Relaxed structures from a DFT study of F on O's site in amorphous In-Zn oxide (In:Zn = 1:3)

They can include metastable forms and reference structures, such as a clean host or a free molecule. Learned potentials proposed many of the starting structures, and made any amorphous part.

A periodic cell (FIn18O80Zn54, charge +1), relaxed in r2SCAN:
153
Lattice="12.3941 0 0 0 12.3941 0 0 0 12.3941" pbc="T T T"
Zn 8.106 9.916 0.021
Zn 9.245 0.742 0.321
Zn 10.455 7.426 0.396
O 10.029 9.295 0.375
Zn 1.342 8.324 0.459
O 8.759 2.835 0.731
Zn 8.817 4.811 0.717
O 0.703 4.696 0.828
O 8.22 11.63 0.948
Zn 1.577 11.935 0.946
O 0.681 1.413 1.157
O 4.803 11.383 1.224
O 6.848 4.974 1.277
O 12.244 11.097 1.3
O 5.686 1.712 1.383
O 7.046 9.009 1.392
Zn 6.504 12.263 1.361
In 6.502 7.064 1.542
O 12.145 7.69 1.492
O 10.056 5.89 1.647
O 3.277 4.521 1.684
Zn 3.014 6.642 1.936
O 2.511 8.741 1.993
Zn 4.001 0.824 2.05
Zn 7.062 3.049 2.059
In 1.49 3.124 2.096
O 10.136 0.905 2.23
In 11.309 9.53 2.196
Zn 10.245 2.803 2.285
In 12.164 5.753 2.437
Zn 3.693 10.234 2.379
Zn 11.936 0.308 2.472
O 2.609 11.882 2.612
O 4.837 6.736 2.769
Zn 4.767 4.713 2.933
O 11.946 3.549 2.978
Zn 8.027 9.2 2.974
Zn 8.903 12.053 3.008
O 2.852 2.024 3.215
O 7.024 0.111 3.31
O 7.861 7.187 3.318
O 9.682 10.212 3.328
O 8.769 3.57 3.354
O 1.617 6.289 3.378
In 9.127 5.605 3.659
Zn 1.642 8.305 3.696
O 5.863 3.215 3.763
O 4.673 9.858 4.046
O 12.259 9.03 4.099
Zn 6.097 11.091 4.25
O 0.028 0.162 4.345
Zn 2.112 0.355 4.341
O 11.09 5.778 4.338
Zn 4.781 7.86 4.365
Zn 6.528 1.521 4.548
Zn 3.833 2.914 4.607
O 7.46 9.744 4.819
Zn 11.944 3.967 4.922
O 4.214 4.798 4.944
Zn 0.283 10.675 5.046
Zn 8.943 2.969 5.163
Zn 11.437 7.533 5.194
O 2.934 8.027 5.171
Zn 7.696 7.419 5.288
In 2.334 5.832 5.365
O 9.241 12.359 5.38
O 1.409 3.909 5.454
In 9.501 10.147 5.473
Zn 6.144 4.34 5.559
O 7.956 5.381 5.603
O 2.093 11.121 5.612
Zn 3.536 9.866 5.707
O 6.074 0.035 5.793
O 3.4 1.446 5.837
O 9.603 8.009 5.801
O 10.68 2.817 5.907
O 7.313 2.611 6.022
O 5.902 7.653 6.016
In 11.152 0.652 6.098
O 0.516 6.905 6.275
O 11.268 10.781 6.469
Zn 6.446 9.483 6.583
Zn 7.809 12.095 6.627
In 1.896 2.503 6.914
O 0.647 0.889 7.08
O 4.862 10.435 7.146
In 4.595 0.303 7.234
O 3.108 6.257 7.332
Zn 1.81 7.887 7.425
O 8.196 9.88 7.406
Zn 5.021 6.624 7.458
Zn 1.721 11.457 7.486
O 5.972 4.868 7.634
In 8.097 5.188 7.709
Zn 11.766 6.431 7.789
Zn 9.241 8.205 7.778
Zn 7.41 1.997 7.851
Zn 10.42 3.222 7.884
F 0.222 3.734 7.994
O 10.29 5.24 8.179
O 2.393 9.499 8.215
O 10.578 1.274 8.3
Zn 11.267 10.134 8.355
O 7.729 0.031 8.498
O 5.573 1.769 8.466
O 2.964 3.301 8.509
O 11.005 8.197 8.545
O 3.075 12.384 8.616
O 8.517 3.335 8.671
Zn 4.306 9.492 8.725
Zn 12.29 0.588 8.923
In 2.215 5.259 8.948
O 8.18 6.973 8.88
O 0.945 6.901 8.989
O 0.409 11.143 8.971
In 4.966 3.699 9.122
O 5.2 7.777 9.06
Zn 8.196 10.535 9.266
Zn 9.71 0.293 9.798
O 10.066 10.734 9.773
Zn 0.094 3.184 9.874
Zn 9.646 6.09 9.942
Zn 6.549 0.63 9.988
Zn 6.918 7.913 10.091
Zn 12.14 7.826 10.18
In 1.837 10.257 10.2
O 0.833 1.496 10.316
O 3.93 5.329 10.281
In 2.91 1.095 10.395
O 1.116 4.617 10.598
O 3.824 9.526 10.716
O 7.295 9.679 10.677
In 8.726 3.081 10.837
O 6.224 3.403 10.818
O 8.24 1.092 10.885
In 4.166 7.402 10.927
O 4.973 0.415 10.984
O 10.947 3.217 11.106
O 8.481 5.134 11.199
O 11.037 6.541 11.178
O 0.417 9.221 11.35
O 10.77 0.181 11.571
Zn 6.477 5.098 11.633
O 2.396 11.751 11.604
O 3.344 2.67 11.684
Zn 11.873 4.889 11.744
Zn 11.067 10.624 11.652
O 6.059 6.972 11.758
Zn 4.378 11.098 11.784
Zn 12.035 1.536 11.948
Zn 5.204 2.197 12.01
In 2.673 4.652 12.028
O 2.694 6.87 12.324

A periodic cell (FIn18O80Zn54, charge +1), relaxed in HSE06:
153
Lattice="12.3941 0 0 0 12.3941 0 0 0 12.3941" pbc="T T T"
Zn 8.1 9.906 0.033
Zn 9.238 0.746 0.318
Zn 10.477 7.431 0.393
O 10.04 9.298 0.382
Zn 1.35 8.316 0.463
O 8.777 2.842 0.726
Zn 8.818 4.811 0.708
O 0.706 4.701 0.832
O 8.203 11.637 0.938
Zn 1.575 11.932 0.954
O 0.681 1.415 1.155
O 4.804 11.369 1.216
O 6.859 4.981 1.264
O 12.251 11.097 1.327
O 5.673 1.723 1.379
O 7.071 8.971 1.401
Zn 6.487 12.271 1.372
In 6.495 7.05 1.54
O 12.148 7.693 1.504
O 10.065 5.887 1.635
O 3.273 4.511 1.672
Zn 3.017 6.64 1.935
O 2.515 8.741 1.996
Zn 3.997 0.841 2.059
In 1.481 3.124 2.081
Zn 7.051 3.065 2.06
O 10.128 0.903 2.233
In 11.314 9.533 2.194
Zn 10.235 2.797 2.297
In 12.174 5.752 2.433
Zn 3.699 10.239 2.387
Zn 11.928 0.314 2.475
O 2.626 11.898 2.612
O 4.842 6.733 2.764
Zn 4.742 4.714 2.948
O 11.952 3.553 2.972
Zn 8.035 9.163 2.994
Zn 8.893 12.027 2.97
O 2.828 2.041 3.216
O 7.023 0.11 3.313
O 8.767 3.594 3.35
O 7.855 7.157 3.329
O 9.684 10.196 3.325
O 1.619 6.279 3.382
In 9.148 5.613 3.63
Zn 1.64 8.295 3.693
O 5.85 3.211 3.771
O 12.262 9.039 4.088
O 4.678 9.859 4.053
Zn 2.095 0.355 4.34
O 11.092 5.788 4.315
Zn 6.106 11.092 4.27
O 0.016 0.169 4.351
Zn 4.777 7.861 4.367
Zn 6.546 1.514 4.56
Zn 3.815 2.913 4.613
O 7.464 9.744 4.822
Zn 11.95 3.959 4.915
O 4.201 4.797 4.946
Zn 0.273 10.683 5.049
Zn 8.927 3.06 5.184
Zn 11.439 7.542 5.178
O 2.935 8.024 5.171
Zn 7.711 7.384 5.297
In 2.327 5.834 5.371
O 9.245 12.333 5.413
O 1.404 3.921 5.486
In 9.498 10.149 5.468
Zn 6.14 4.325 5.568
O 7.987 5.346 5.618
O 2.086 11.12 5.615
Zn 3.534 9.874 5.701
O 6.074 0.034 5.811
O 9.601 8.017 5.798
O 3.396 1.454 5.851
O 10.671 2.817 5.896
O 7.312 2.608 6.026
O 5.917 7.635 6.012
In 11.139 0.653 6.099
O 0.509 6.91 6.266
O 11.262 10.775 6.463
Zn 6.44 9.467 6.578
Zn 7.805 12.066 6.65
In 1.894 2.503 6.92
O 0.642 0.9 7.066
O 4.86 10.433 7.148
In 4.598 0.315 7.234
O 3.107 6.265 7.328
Zn 1.809 7.883 7.421
O 8.188 9.88 7.405
Zn 5.023 6.621 7.463
Zn 1.732 11.464 7.493
O 5.976 4.864 7.643
In 8.095 5.182 7.721
Zn 11.764 6.438 7.783
Zn 9.243 8.206 7.775
Zn 7.409 2.005 7.857
Zn 10.425 3.22 7.872
F 0.194 3.708 8.013
O 10.281 5.25 8.17
O 2.384 9.497 8.226
O 10.586 1.268 8.296
Zn 11.27 10.145 8.351
O 7.722 0.04 8.514
O 5.567 1.778 8.46
O 2.961 3.343 8.479
O 11.004 8.206 8.543
O 3.082 0.02 8.607
O 8.527 3.34 8.674
Zn 4.293 9.486 8.724
Zn 12.301 0.588 8.909
O 8.177 6.968 8.871
In 2.23 5.28 8.951
O 0.942 6.89 8.978
O 0.418 11.142 8.975
In 4.952 3.7 9.114
O 5.192 7.776 9.067
Zn 8.193 10.538 9.267
Zn 9.7 0.301 9.789
O 10.063 10.744 9.764
Zn 0.15 3.186 9.895
Zn 9.65 6.087 9.931
Zn 6.546 0.669 9.997
Zn 6.912 7.909 10.09
Zn 12.14 7.82 10.17
In 1.831 10.245 10.202
O 0.846 1.483 10.31
O 3.926 5.339 10.279
In 2.91 1.066 10.413
O 1.138 4.638 10.602
O 3.81 9.511 10.72
O 7.31 9.666 10.678
In 8.782 3.086 10.833
O 6.183 3.409 10.804
O 8.245 1.127 10.88
In 4.173 7.401 10.934
O 4.966 0.414 10.985
O 10.973 3.223 11.097
O 8.488 5.117 11.185
O 11.034 6.542 11.172
O 0.431 9.205 11.343
O 10.761 0.182 11.572
Zn 6.49 5.09 11.624
Zn 11.037 10.624 11.634
O 2.39 11.733 11.602
O 3.321 2.668 11.667
Zn 11.888 4.897 11.739
O 6.053 6.963 11.76
Zn 4.375 11.091 11.781
Zn 12.044 1.518 11.935
Zn 5.18 2.206 12.005
In 2.683 4.654 12.026
O 2.711 6.866 12.325
